Relaxed surfaces of KNbO2 (P63/mmc)

Miller indices refer to the conventional cell with roughly a = 3.0 Å, c = 13.0 Å. A slab's termination, or an adsorbate's site, needn't be the most stable one. Unless it was free, the lattice is the bulk crystal's, which may come from another functional.

A (0001) slab (2 K, 2 Nb and 4 O atoms), relaxed in r2SCAN+rVV10 with the first 3 atoms held:
8
Lattice="3.0006 0 0 -1.5003 2.5986 0 0 0 26.4608" pbc="T T F"
Nb 0 1.732 10.987
O 1.5 0.866 12.268
K 0 0 14.193
K 0 0 7.828
O 1.5 0.866 9.69
O 0 1.732 16.067
Nb 1.5 0.866 17.379
O 0 1.732 18.501
